Relaxed point defects in Zr2ON2 (Ibca)

Each is one defect in a periodic cell, named by the atoms that it adds and removes. Nearby atoms may have rearranged, and its site needn't be the most stable one. Unless it was free, the lattice is the bulk crystal's, which may come from another functional.

One O vacancy (N32O15Zr32, charge +1, atomic moments summing to 0.4 μB), loosely relaxed in r2SCAN:
79
Lattice="0 -10.099 0 0 0 10.1575 -10.1608 0 0" pbc="T T T"
Zr -2.532 -9.829 0.003
Zr -2.544 -4.777 0.003
Zr -7.621 -0.271 0.004
Zr -5.087 -7.58 0.443
Zr 0 -2.523 0.415
N -3.548 -6.231 1.146
N -8.619 -3.866 1.138
N -1.536 -1.18 1.14
N -6.612 -8.931 1.221
O -1.041 -8.5 1.248
O -9.13 -6.648 1.244
O -4.031 -3.451 1.244
O -6.124 -1.628 1.233
N -3.821 -9.015 1.516
N -6.344 -6.144 1.522
N -1.244 -3.955 1.52
N -8.912 -1.091 1.525
Zr -2.534 -7.587 2.538
Zr -7.711 -7.536 2.473
Zr -4.779 -5.044 2.534
Zr -7.637 -2.525 2.544
Zr -2.526 -2.54 2.549
Zr -5.346 -0.105 2.465
Zr -0.307 -0.004 2.542
Zr -9.86 -5.027 2.554
N -8.879 -8.993 3.566
N -1.257 -6.141 3.564
N -6.33 -3.931 3.56
N -3.812 -1.117 3.553
O -4.079 -6.69 3.826
O -9.121 -3.441 3.829
O -1.039 -1.599 3.835
N -1.524 -8.92 3.947
N -8.622 -6.22 3.938
N -3.547 -3.889 3.949
N -6.593 -1.124 3.926
Zr -10.158 -7.574 4.668
Zr -5.073 -2.522 4.661
Zr -7.653 -9.862 5.105
Zr -2.535 -5.326 5.082
Zr -7.614 -4.773 5.081
Zr -2.53 -0.275 5.082
Zr -5.033 -7.531 5.516
Zr -0.01 -2.534 5.507
N -3.521 -8.912 6.213
N -6.614 -6.219 6.211
N -1.547 -3.874 6.208
N -8.623 -1.19 6.216
O -9.123 -8.51 6.341
O -1.047 -6.648 6.333
O -6.127 -3.443 6.331
O -4.027 -1.591 6.323
N -6.318 -8.996 6.524
N -3.845 -6.162 6.613
N -8.914 -3.956 6.601
N -1.242 -1.096 6.605
Zr -4.765 -10.096 7.607
Zr -7.619 -7.576 7.606
Zr -2.535 -7.586 7.633
Zr -0.316 -5.051 7.618
Zr -5.408 -5.046 7.627
Zr -7.616 -2.53 7.623
Zr -2.539 -2.522 7.62
Zr -9.85 -0.002 7.631
N -1.238 -9.003 8.635
N -8.914 -6.149 8.625
N -3.836 -3.957 8.63
N -6.326 -1.081 8.631
O -4.041 -8.5 8.911
O -6.136 -6.656 8.916
O -1.049 -3.447 8.908
O -9.103 -1.589 8.917
N -8.597 -8.915 9.038
N -1.544 -6.231 9.032
N -6.625 -3.87 9.02
N -3.537 -1.177 9.02
Zr -0.008 -7.573 9.723
Zr -5.068 -2.53 9.719
Zr -7.623 -5.315 10.143

One N vacancy (N31O16Zr32, charge +3), loosely relaxed in r2SCAN:
79
Lattice="0 -10.099 0 0 0 10.1575 -10.1608 0 0" pbc="T T T"
Zr -5.023 -7.547 0.391
Zr -0.001 -2.486 0.403
N -6.593 -8.935 1.091
N -3.527 -6.222 1.131
N -8.627 -3.829 1.103
N -1.531 -1.166 1.143
O -4.019 -3.453 1.242
O -1.038 -8.505 1.253
O -9.094 -6.62 1.325
O -6.139 -1.614 1.25
N -3.82 -8.982 1.523
N -6.322 -6.164 1.534
N -1.245 -3.954 1.508
N -8.908 -1.069 1.561
Zr -7.511 -7.705 2.357
Zr -9.956 -4.983 2.41
Zr -2.548 -7.577 2.491
Zr -7.604 -2.541 2.527
Zr -2.556 -2.507 2.545
Zr -5.369 -0.037 2.543
Zr -0.306 -0.014 2.51
Zr -4.742 -5.047 2.556
N -3.832 -1.11 3.54
N -8.925 -8.788 3.599
N -1.063 -6.2 3.628
N -6.313 -3.953 3.556
O -6.108 -8.507 3.776
O -3.966 -6.641 3.821
O -1.014 -1.627 3.817
N -3.51 -3.871 3.943
O -9.093 -3.688 3.856
N -6.63 -1.173 3.939
N -1.595 -8.969 3.95
Zr -5.061 -2.511 4.641
Zr -0.207 -7.762 4.739
Zr -7.625 -9.789 5.081
Zr -2.515 -5.326 5.103
Zr -2.572 -0.319 5.117
Zr -7.518 -4.578 5.209
Zr -5.07 -7.587 5.463
Zr -0.015 -2.531 5.502
N -6.74 -6.237 6.074
N -3.537 -8.922 6.205
N -1.535 -3.878 6.228
N -8.626 -1.17 6.197
O -6.16 -3.451 6.307
O -4.044 -1.607 6.316
O -9.135 -8.517 6.359
O -1.078 -6.645 6.376
N -6.33 -8.981 6.581
N -3.871 -6.148 6.579
N -8.917 -3.926 6.645
N -1.249 -1.105 6.598
Zr -9.861 -10.09 7.623
Zr -4.776 -10.095 7.615
Zr -7.65 -7.579 7.624
Zr -2.558 -7.566 7.639
Zr -5.391 -5.056 7.631
Zr -0.32 -5.046 7.648
Zr -2.543 -2.524 7.624
Zr -7.649 -2.487 7.652
N -1.249 -8.989 8.637
N -3.857 -3.969 8.614
N -6.333 -1.085 8.637
N -8.915 -6.142 8.663
O -4.039 -8.508 8.906
O -6.121 -6.636 8.873
O -1.072 -3.436 8.926
O -9.109 -1.579 8.929
N -8.616 -8.916 9.041
N -6.622 -3.861 9.016
N -3.543 -1.183 9.019
N -1.548 -6.222 9.051
Zr -5.086 -2.527 9.737
Zr -0.007 -7.573 9.755
Zr -2.54 -9.828 10.144
Zr -7.619 -5.303 10.15
Zr -2.56 -4.758 10.122
Zr -7.628 -0.297 10.128

One N vacancy (N31O16Zr32, charge -3), loosely relaxed in r2SCAN:
79
Lattice="0 -10.099 0 0 0 10.1575 -10.1608 0 0" pbc="T T T"
Zr -2.554 -4.74 0.014
Zr -7.616 -0.254 0.018
Zr -5.085 -7.55 0.42
Zr -10.143 -2.53 0.417
N -6.649 -8.828 1.137
N -3.6 -6.189 1.127
N -8.675 -3.887 1.11
N -1.528 -1.17 1.134
O -9.045 -6.622 1.244
O -3.911 -3.355 1.224
O -6.064 -1.466 1.238
O -1.016 -8.484 1.258
N -3.816 -9.01 1.522
N -1.239 -3.955 1.542
N -8.894 -1.106 1.502
Zr -7.466 -2.661 2.382
Zr -9.828 -5.039 2.541
Zr -4.824 -4.985 2.481
Zr -2.522 -2.519 2.542
Zr -0.293 -0.007 2.529
Zr -5.378 -10.071 2.555
Zr -7.615 -7.578 2.578
Zr -2.571 -7.569 2.558
N -1.244 -6.143 3.549
N -8.911 -9.013 3.572
N -6.323 -3.99 3.614
N -3.812 -1.079 3.581
O -9.107 -3.481 3.824
O -1.017 -1.584 3.838
N -1.552 -8.921 3.938
O -6.109 -8.566 3.881
O -4.003 -6.692 3.861
N -3.545 -3.867 3.936
N -6.608 -1.215 3.935
N -8.639 -6.252 3.96
Zr -0.012 -7.585 4.661
Zr -5.082 -2.513 4.666
Zr -7.592 -9.849 5.054
Zr -2.563 -5.342 5.054
Zr -7.627 -4.778 5.076
Zr -2.531 -0.282 5.095
Zr -5.075 -7.587 5.5
Zr -10.154 -2.537 5.49
N -3.531 -8.927 6.229
N -6.633 -6.254 6.197
N -1.56 -3.866 6.194
N -8.636 -1.181 6.187
O -9.109 -8.5 6.328
O -1.045 -6.661 6.336
O -6.123 -3.446 6.304
O -4.041 -1.605 6.341
N -6.327 -9.035 6.625
N -3.831 -6.146 6.605
N -8.932 -3.962 6.596
N -1.251 -1.097 6.615
Zr -9.831 -10.093 7.608
Zr -7.627 -7.562 7.621
Zr -2.548 -7.577 7.623
Zr -5.421 -5.052 7.59
Zr -0.34 -5.042 7.623
Zr -7.653 -2.53 7.622
Zr -2.564 -2.514 7.648
Zr -4.762 -0.022 7.656
N -1.235 -8.996 8.628
N -8.928 -6.157 8.608
N -3.853 -3.982 8.631
N -6.343 -1.11 8.656
O -4.036 -8.506 8.915
O -6.12 -6.64 8.917
N -6.673 -3.887 8.894
O -1.062 -3.435 8.908
O -9.137 -1.574 8.894
N -8.616 -8.914 9.021
N -1.555 -6.221 9.046
N -3.539 -1.198 9.056
Zr -10.149 -7.56 9.735
Zr -5.175 -2.653 9.79
Zr -7.602 -5.271 10.133
Zr -2.539 -9.827 10.154

One N vacancy (N31O16Zr32, charge +1), relaxed in r2SCAN:
79
Lattice="0 -10.099 0 0 0 10.1575 -10.1608 0 0" pbc="T T T"
Zr -2.559 -4.778 0.004
Zr -5.049 -7.623 0.382
Zr -10.152 -2.538 0.414
N -6.622 -8.855 1.138
N -3.644 -6.217 1.135
N -8.611 -3.878 1.118
N -1.535 -1.18 1.126
O -1.037 -8.485 1.247
O -9.025 -6.646 1.243
O -6.124 -1.57 1.248
O -4.023 -3.43 1.258
N -3.822 -9.015 1.509
N -1.241 -3.964 1.523
N -8.911 -1.098 1.525
Zr -5.389 -10.093 2.539
Zr -2.542 -7.571 2.535
Zr -9.823 -5.051 2.533
Zr -7.617 -2.524 2.52
Zr -2.524 -2.516 2.527
Zr -0.329 -0.013 2.524
Zr -7.684 -7.645 2.607
Zr -4.716 -4.99 2.603
N -8.912 -9.011 3.547
N -1.243 -6.149 3.546
N -6.316 -3.983 3.525
N -3.836 -1.095 3.555
O -6.129 -8.5 3.839
O -4.022 -6.642 3.844
O -9.099 -3.46 3.82
O -1.044 -1.6 3.827
N -1.545 -8.918 3.933
N -3.53 -3.875 3.939
N -6.622 -1.191 3.949
N -8.621 -6.241 3.954
Zr -0.024 -7.571 4.664
Zr -5.083 -2.511 4.658
Zr -7.613 -9.835 5.099
Zr -2.533 -5.342 5.087
Zr -7.619 -4.777 5.088
Zr -2.537 -0.28 5.08
Zr -5.077 -7.575 5.506
Zr -10.158 -2.527 5.495
N -3.532 -8.921 6.207
N -6.622 -6.229 6.216
N -1.544 -3.87 6.202
N -8.611 -1.186 6.216
O -9.11 -8.509 6.321
O -1.056 -6.649 6.323
O -6.131 -3.454 6.317
O -4.029 -1.605 6.32
N -6.323 -9.007 6.605
N -3.834 -6.145 6.612
N -8.917 -3.96 6.602
N -1.236 -1.099 6.598
Zr -7.622 -7.581 7.613
Zr -2.539 -7.576 7.617
Zr -5.396 -5.049 7.621
Zr -0.334 -5.037 7.615
Zr -7.622 -2.524 7.619
Zr -2.538 -2.524 7.619
Zr -9.841 -0.002 7.62
Zr -4.761 -0.014 7.61
N -1.237 -8.998 8.632
N -8.928 -6.141 8.615
N -3.838 -3.949 8.641
N -6.324 -1.09 8.638
O -4.035 -8.503 8.897
O -6.153 -6.64 8.944
O -1.053 -3.448 8.908
O -9.104 -1.593 8.915
N -8.614 -8.914 9.029
N -1.55 -6.23 9.042
N -6.618 -3.868 9.026
N -3.532 -1.177 9.018
Zr -10.159 -7.573 9.74
Zr -5.077 -2.52 9.739
Zr -2.527 -9.829 10.146
Zr -7.658 -5.318 10.084
Zr -7.617 -0.263 10.154

One N vacancy (N31O16Zr32, charge +2, atomic moments summing to 0.4 μB), relaxed in r2SCAN:
79
Lattice="0 -10.099 0 0 0 10.1575 -10.1608 0 0" pbc="T T T"
Zr -5.042 -7.554 0.398
Zr -10.158 -2.499 0.41
N -6.614 -8.921 1.111
N -3.527 -6.225 1.133
N -8.615 -3.84 1.11
N -1.536 -1.173 1.139
O -4.019 -3.451 1.244
O -6.135 -1.604 1.248
O -1.041 -8.503 1.257
O -9.101 -6.628 1.315
N -3.828 -8.987 1.525
N -6.313 -6.151 1.523
N -1.238 -3.956 1.518
N -8.912 -1.075 1.547
Zr -7.538 -7.666 2.411
Zr -2.547 -7.571 2.51
Zr -9.919 -4.993 2.452
Zr -7.61 -2.531 2.531
Zr -2.552 -2.512 2.547
Zr -5.38 -0.024 2.544
Zr -0.308 -0.009 2.522
Zr -4.749 -5.048 2.551
N -3.835 -1.102 3.546
N -8.92 -8.859 3.576
N -1.132 -6.175 3.599
N -6.32 -3.95 3.553
O -6.113 -8.504 3.797
O -3.991 -6.645 3.825
O -9.106 -3.59 3.842
O -1.028 -1.61 3.822
N -3.522 -3.869 3.949
N -6.628 -1.172 3.944
N -1.565 -8.943 3.961
Zr -5.073 -2.516 4.65
Zr -0.139 -7.694 4.706
Zr -7.625 -9.797 5.08
Zr -2.526 -5.327 5.094
Zr -2.558 -0.306 5.109
Zr -7.562 -4.659 5.154
Zr -5.078 -7.584 5.479
Zr -0.011 -2.53 5.497
N -6.692 -6.236 6.133
N -3.539 -8.925 6.206
N -1.538 -3.877 6.224
N -8.625 -1.174 6.199
O -9.129 -8.511 6.346
O -6.162 -3.466 6.298
O -4.041 -1.606 6.321
O -1.068 -6.65 6.357
N -6.329 -8.994 6.59
N -3.858 -6.149 6.589
N -8.916 -3.944 6.616
N -1.247 -1.105 6.601
Zr -9.853 -10.093 7.619
Zr -4.771 -10.097 7.617
Zr -7.64 -7.576 7.619
Zr -2.552 -7.571 7.629
Zr -5.401 -5.058 7.619
Zr -0.32 -5.051 7.636
Zr -7.637 -2.504 7.632
Zr -2.543 -2.527 7.623
N -1.244 -8.994 8.639
N -3.851 -3.965 8.62
N -6.332 -1.093 8.632
N -8.918 -6.144 8.657
O -4.036 -8.505 8.907
O -6.124 -6.641 8.883
O -1.063 -3.442 8.922
O -9.108 -1.589 8.92
N -8.617 -8.918 9.036
N -1.547 -6.226 9.041
N -6.623 -3.866 9.012
N -3.541 -1.181 9.024
Zr -5.084 -2.528 9.735
Zr -0.005 -7.574 9.754
Zr -2.553 -4.763 10.132
Zr -7.63 -0.293 10.132
Zr -2.539 -9.825 10.15
Zr -7.616 -5.312 10.152

One Zr vacancy (N32O16Zr31, charge -4), loosely relaxed in r2SCAN:
79
Lattice="0 -10.099 0 0 0 10.1575 -10.1608 0 0" pbc="T T T"
Zr -2.526 -9.817 0.03
Zr -2.513 -4.769 0.023
Zr -7.585 -0.255 0.025
Zr -7.645 -5.357 0.064
Zr -5.129 -7.56 0.439
Zr -10.145 -2.517 0.44
N -6.453 -9.021 0.981
O -9.289 -6.46 1.127
N -3.466 -6.22 1.14
N -8.603 -3.833 1.135
N -1.551 -1.189 1.127
O -4.007 -3.447 1.234
O -6.139 -1.675 1.236
O -1.024 -8.506 1.251
N -6.222 -6.007 1.359
N -3.789 -9.006 1.537
N -1.23 -3.939 1.537
N -8.913 -1.082 1.524
Zr -5.418 -10.033 2.522
Zr -2.538 -7.575 2.54
Zr -4.796 -5.081 2.5
Zr -7.617 -2.525 2.54
Zr -2.537 -2.524 2.54
Zr -0.282 -10.069 2.578
Zr -9.815 -5.113 2.559
N -1.285 -6.143 3.542
N -3.844 -1.11 3.543
N -6.324 -3.968 3.557
N -9.017 -9.142 3.721
O -4.051 -6.641 3.828
O -9.096 -3.373 3.845
O -1.068 -1.603 3.848
N -1.606 -8.927 3.94
O -5.948 -8.686 3.949
N -6.633 -1.215 3.944
N -3.526 -3.862 3.951
N -8.783 -6.128 4.097
Zr -10.106 -7.586 4.647
Zr -5.091 -2.532 4.638
Zr -7.587 -9.787 5.016
Zr -2.548 -5.333 5.049
Zr -7.652 -4.797 5.055
Zr -2.562 -0.277 5.056
Zr -5.102 -7.603 5.497
Zr -10.131 -2.493 5.51
N -3.533 -8.932 6.234
N -6.616 -6.228 6.202
N -1.545 -3.866 6.201
N -8.593 -1.161 6.231
O -1.059 -6.666 6.322
O -6.112 -3.437 6.335
O -4.034 -1.607 6.331
O -9.114 -8.485 6.368
N -3.826 -6.144 6.604
N -8.922 -3.93 6.614
N -1.242 -1.085 6.607
N -6.309 -8.99 6.666
Zr -9.823 -10.089 7.626
Zr -7.618 -7.574 7.619
Zr -2.537 -7.575 7.62
Zr -5.412 -5.06 7.612
Zr -0.315 -5.064 7.581
Zr -7.619 -2.524 7.617
Zr -2.536 -2.524 7.618
Zr -4.758 -10.083 7.656
N -1.25 -9.007 8.632
N -8.924 -6.156 8.574
N -3.833 -3.962 8.629
N -6.312 -1.121 8.623
O -4.016 -8.482 8.918
O -6.12 -6.664 8.87
O -1.04 -3.442 8.905
O -9.124 -1.612 8.901
N -8.617 -8.92 9.035
N -1.542 -6.214 9.003
N -6.642 -3.885 9.004
N -3.53 -1.184 9.036
Zr -10.135 -7.547 9.735
Zr -5.103 -2.557 9.731

One Zr vacancy (N32O16Zr31, charge -3, atomic moments summing to 0.7 μB), loosely relaxed in r2SCAN:
79
Lattice="0 -10.099 0 0 0 10.1575 -10.1608 0 0" pbc="T T T"
Zr -2.526 -9.814 0.02
Zr -7.659 -5.35 0.046
Zr -2.514 -4.765 0.014
Zr -7.594 -0.261 0.016
Zr -5.123 -7.572 0.423
Zr -10.144 -2.52 0.431
N -6.46 -9.014 0.985
O -9.277 -6.462 1.134
N -3.479 -6.222 1.135
N -8.603 -3.831 1.133
N -1.551 -1.189 1.127
O -4.01 -3.448 1.237
O -6.141 -1.66 1.236
O -1.03 -8.509 1.253
N -6.206 -6.012 1.352
N -3.793 -9.005 1.533
N -1.232 -3.938 1.534
N -8.916 -1.079 1.524
Zr -5.409 -10.039 2.537
Zr -2.536 -7.574 2.54
Zr -9.829 -5.11 2.542
Zr -4.785 -5.068 2.522
Zr -7.618 -2.524 2.539
Zr -2.537 -2.525 2.539
Zr -0.288 -10.081 2.558
N -1.283 -6.141 3.548
N -3.844 -1.111 3.546
N -6.319 -3.968 3.555
N -9.029 -9.135 3.728
O -4.045 -6.639 3.828
O -9.094 -3.389 3.841
O -1.065 -1.601 3.841
N -1.596 -8.927 3.946
O -5.957 -8.687 3.947
N -6.632 -1.22 3.947
N -3.524 -3.859 3.953
N -8.775 -6.133 4.095
Zr -10.113 -7.574 4.655
Zr -5.091 -2.53 4.651
Zr -7.577 -9.8 5.034
Zr -2.549 -5.332 5.061
Zr -7.643 -4.786 5.063
Zr -2.559 -0.287 5.065
Zr -5.098 -7.606 5.493
Zr -10.134 -2.503 5.503
N -3.531 -8.935 6.23
N -6.618 -6.231 6.198
N -1.546 -3.863 6.199
N -8.598 -1.167 6.222
O -1.06 -6.66 6.323
O -6.114 -3.44 6.338
O -4.031 -1.607 6.333
O -9.113 -8.489 6.368
N -3.831 -6.145 6.607
N -8.921 -3.93 6.613
N -1.239 -1.089 6.608
N -6.307 -8.992 6.666
Zr -9.832 -10.088 7.629
Zr -7.617 -7.574 7.618
Zr -2.539 -7.574 7.618
Zr -5.402 -5.059 7.608
Zr -0.319 -5.059 7.587
Zr -7.617 -2.524 7.619
Zr -2.538 -2.525 7.619
Zr -4.756 -10.089 7.651
N -1.243 -9.002 8.63
N -8.929 -6.158 8.571
N -3.835 -3.962 8.631
N -6.315 -1.117 8.625
O -4.015 -8.488 8.914
O -6.122 -6.659 8.868
O -1.044 -3.441 8.906
O -9.122 -1.609 8.9
N -8.618 -8.916 9.038
N -1.543 -6.216 9.006
N -6.638 -3.884 9.016
N -3.528 -1.185 9.039
Zr -10.137 -7.541 9.748
Zr -5.101 -2.546 9.729

One interstitial O atom (N32O17Zr32, charge -2), loosely relaxed in r2SCAN:
81
Lattice="0 -10.099 0 0 0 10.1575 -10.1608 0 0" pbc="T T T"
Zr -2.568 -9.805 0.009
Zr -7.744 -0.226 0.09
Zr -5.1 -7.583 0.411
Zr -0.001 -2.557 0.441
N -6.518 -8.973 1.094
O -9.081 -8.905 1.094
N -3.581 -6.225 1.127
N -8.609 -3.88 1.121
N -1.54 -1.144 1.118
O -1.281 -8.376 1.167
O -9.187 -6.469 1.214
O -4.069 -3.452 1.243
O -6.177 -1.617 1.237
N -3.858 -9.018 1.542
N -6.382 -6.199 1.495
N -1.27 -3.948 1.518
N -8.947 -1.258 1.613
Zr -0.221 -9.955 2.361
Zr -7.801 -7.734 2.361
Zr -2.592 -7.58 2.538
Zr -4.804 -5.062 2.523
Zr -7.627 -2.573 2.536
Zr -2.532 -2.503 2.547
Zr -5.407 -0.014 2.539
Zr -9.879 -5.049 2.55
N -1.283 -6.142 3.574
N -6.333 -4.004 3.572
N -3.843 -1.106 3.552
N -8.924 -9.051 3.677
O -6.16 -8.552 3.798
O -4.083 -6.638 3.827
O -9.111 -3.486 3.842
N -1.531 -8.943 3.882
N -8.653 -6.276 3.909
N -3.549 -3.884 3.93
O -1.089 -1.681 3.851
N -6.611 -1.227 3.957
Zr -0.014 -7.586 4.66
Zr -5.085 -2.548 4.661
Zr -2.512 -0.291 5.031
Zr -7.603 -9.85 5.073
Zr -2.563 -5.329 5.073
Zr -7.648 -4.825 5.057
Zr -5.086 -7.601 5.472
Zr -0.019 -2.547 5.495
N -3.52 -8.938 6.186
N -6.601 -6.238 6.166
N -1.561 -3.896 6.222
N -8.621 -1.213 6.206
O -9.124 -8.494 6.297
O -1.052 -6.669 6.334
O -6.138 -3.459 6.328
O -4.037 -1.625 6.322
N -6.306 -9.014 6.576
N -3.838 -6.172 6.603
N -8.928 -3.996 6.603
N -1.254 -1.119 6.582
Zr -7.62 -7.589 7.571
Zr -2.526 -7.587 7.63
Zr -5.403 -5.062 7.603
Zr -0.331 -5.083 7.635
Zr -7.626 -2.527 7.63
Zr -2.545 -2.532 7.618
Zr -9.827 -0.015 7.573
Zr -4.775 -0.025 7.61
N -1.216 -9.034 8.625
N -8.923 -6.201 8.627
N -3.849 -3.963 8.623
N -6.343 -1.103 8.618
N -8.531 -8.978 8.821
O -4.033 -8.515 8.9
O -6.121 -6.65 8.876
O -1.063 -3.466 8.909
O -9.135 -1.607 8.934
N -1.563 -6.245 9.031
N -6.631 -3.882 9.017
N -3.549 -1.187 9.017
Zr -5.111 -2.517 9.724
Zr -10.069 -7.697 9.754
Zr -2.554 -4.794 10.147
Zr -7.643 -5.339 10.153

One interstitial N atom (N33O16Zr32, charge +3), loosely relaxed in r2SCAN:
81
Lattice="0 -10.099 0 0 0 10.1575 -10.1608 0 0" pbc="T T T"
Zr -2.537 -9.783 0.001
Zr -7.624 -0.251 -0.001
Zr -5.078 -7.578 0.409
Zr -10.128 -2.53 0.392
N -6.62 -8.892 1.131
N -3.54 -6.238 1.122
N -8.614 -3.869 1.123
N -1.532 -1.164 1.092
O -1.053 -8.494 1.226
O -9.087 -6.639 1.233
O -4.033 -3.459 1.315
O -6.122 -1.578 1.253
N -3.835 -9.011 1.517
N -6.304 -6.105 1.531
N -1.247 -3.925 1.522
N -8.902 -1.109 1.512
Zr -2.488 -2.404 2.404
Zr -5.394 -10.078 2.526
Zr -0.279 -10.072 2.529
Zr -7.624 -7.568 2.539
Zr -2.521 -7.615 2.494
Zr -4.824 -5.095 2.476
Zr -9.839 -5.044 2.539
Zr -7.617 -2.518 2.508
N -8.901 -8.986 3.539
N -1.23 -6.191 3.515
N -6.225 -3.916 3.595
N -3.857 -1.133 3.553
O -6.126 -8.485 3.836
O -4.033 -6.6 3.835
O -9.068 -3.441 3.808
O -0.97 -1.537 3.758
N -1.543 -8.924 3.945
N -8.607 -6.212 3.934
N -6.654 -1.146 3.948
N -3.314 -3.803 4.263
Zr -10.127 -7.594 4.641
Zr -5.201 -2.399 4.695
Zr -7.62 -9.772 5.079
Zr -2.54 -5.702 5.078
Zr -7.614 -4.762 5.077
N -2.54 -3.123 5.093
Zr -2.543 -0.338 5.075
Zr -5.11 -7.595 5.512
Zr -10.039 -2.403 5.462
N -1.745 -3.814 5.9
N -3.537 -8.921 6.208
N -6.631 -6.212 6.22
N -8.585 -1.149 6.212
O -9.112 -8.489 6.319
O -1.045 -6.605 6.319
O -6.169 -3.441 6.346
O -4.116 -1.534 6.406
N -6.34 -8.983 6.618
N -3.848 -6.188 6.641
N -9.005 -3.917 6.556
N -1.224 -1.131 6.6
Zr -9.847 -10.081 7.63
Zr -4.805 -10.07 7.629
Zr -7.616 -7.565 7.615
Zr -5.4 -5.038 7.62
Zr -2.556 -7.615 7.657
Zr -0.259 -5.086 7.673
Zr -7.619 -2.52 7.651
Zr -2.595 -2.397 7.748
N -1.243 -9.008 8.635
N -8.939 -6.103 8.618
N -3.826 -3.926 8.637
N -6.339 -1.105 8.649
O -1.045 -3.454 8.84
O -4.024 -8.493 8.926
O -6.153 -6.637 8.922
O -9.114 -1.576 8.904
N -8.62 -8.891 9.025
N -1.54 -6.235 9.03
N -6.625 -3.871 9.033
N -3.55 -1.161 9.066
Zr -0.001 -7.574 9.745
Zr -5.113 -2.529 9.761
Zr -7.623 -5.32 10.154
Zr -2.536 -4.785 10.156

One interstitial N atom (N33O16Zr32, charge -3), loosely relaxed in r2SCAN:
81
Lattice="0 -10.099 0 0 0 10.1575 -10.1608 0 0" pbc="T T T"
Zr -2.559 -4.813 0.007
Zr -7.568 -0.279 0.037
Zr -5.077 -7.573 0.403
Zr -10.152 -2.542 0.4
N -3.571 -6.256 1.148
N -8.621 -3.872 1.132
N -1.509 -1.219 1.103
N -6.595 -8.926 1.183
O -9.159 -6.623 1.239
O -4.011 -3.473 1.212
O -6.187 -1.72 1.181
O -1.045 -8.561 1.256
N -3.821 -9.043 1.354
N -6.356 -6.122 1.48
N -1.237 -3.996 1.485
N -8.905 -1.094 1.51
Zr -0.306 -10.096 2.52
Zr -7.66 -7.568 2.524
Zr -9.876 -5.048 2.544
Zr -4.792 -5.028 2.504
Zr -2.529 -2.566 2.532
Zr -7.594 -2.482 2.52
Zr -5.242 -9.901 2.732
Zr -2.735 -7.738 2.73
N -3.876 -1.273 3.404
N -8.917 -9.008 3.516
N -6.341 -3.936 3.547
N -1.289 -6.177 3.585
O -9.149 -3.433 3.816
O -1.098 -1.597 3.834
O -6.394 -8.317 3.927
O -4.118 -6.395 3.859
N -8.65 -6.203 3.934
N -3.508 -3.852 3.946
N -6.616 -1.127 3.943
N -1.386 -8.959 3.967
N -3.977 -8.874 3.974
Zr -5.071 -2.538 4.61
Zr -0.002 -7.566 4.653
Zr -2.7 -0.168 4.918
Zr -7.627 -9.783 5.05
Zr -2.554 -5.323 5.065
Zr -7.625 -4.777 5.077
Zr -4.944 -7.708 5.448
Zr -0.026 -2.494 5.505
N -6.654 -6.214 6.207
N -1.539 -3.868 6.203
N -8.608 -1.172 6.205
O -9.093 -8.501 6.319
O -6.128 -3.45 6.309
O -4.036 -1.596 6.272
N -3.413 -8.979 6.434
O -1.019 -6.635 6.351
N -6.279 -9.019 6.604
N -3.821 -6.189 6.595
N -8.92 -3.944 6.6
N -1.219 -1.108 6.645
Zr -4.727 -10.096 7.65
Zr -7.584 -7.57 7.586
Zr -5.398 -5.076 7.579
Zr -0.309 -5.047 7.62
Zr -7.609 -2.513 7.596
Zr -2.523 -2.502 7.578
Zr -9.833 -0.015 7.611
Zr -2.525 -7.575 7.654
N -1.205 -8.994 8.646
N -8.907 -6.155 8.618
N -3.836 -3.986 8.617
N -6.318 -1.108 8.631
O -4.039 -8.472 8.916
O -6.118 -6.656 8.888
O -1.043 -3.445 8.892
O -9.096 -1.612 8.903
N -8.58 -8.924 9.043
N -6.63 -3.886 8.99
N -3.526 -1.201 9.011
N -1.504 -6.221 9.06
Zr -10.148 -7.591 9.748
Zr -5.084 -2.539 9.72
Zr -2.498 -9.842 10.148
Zr -7.635 -5.311 10.143
